Relaxed structures from a DFT study of gaseous SeF4; name: selenium tetrafluoride

They can include metastable forms and fragments. An ion may have rearranged or come apart. Learned potentials proposed many of the starting structures.

The neutral form of SeF4 (4 F and 1 Se atoms, singlet), relaxed in ωB97X-D3(BJ):
5
pbc="F F F"
Se -0.385 -0.295 0.135
F -0.376 1.108 -0.809
F -0.49 0.786 1.539
F 1.261 -0.433 0.499
F -0.01 -1.166 -1.365

The cation of SeF4 (4 F and 1 Se atoms, charge +1, doublet), relaxed in ωB97X-D3(BJ):
5
pbc="F F F"
Se -0.235 -0.181 0.089
F -0.257 1.169 -0.845
F -0.646 0.616 1.554
F 1.369 -0.307 0.419
F -0.23 -1.296 -1.217

The anion of SeF4 (4 F and 1 Se atoms, charge -1, doublet), relaxed in ωB97X-D3(BJ):
5
pbc="F F F"
Se 0.164 0.134 -0.048
F -1.211 1.05 -0.936
F -0.382 0.946 1.553
F 1.129 -1.12 0.959
F 0.3 -1.011 -1.527
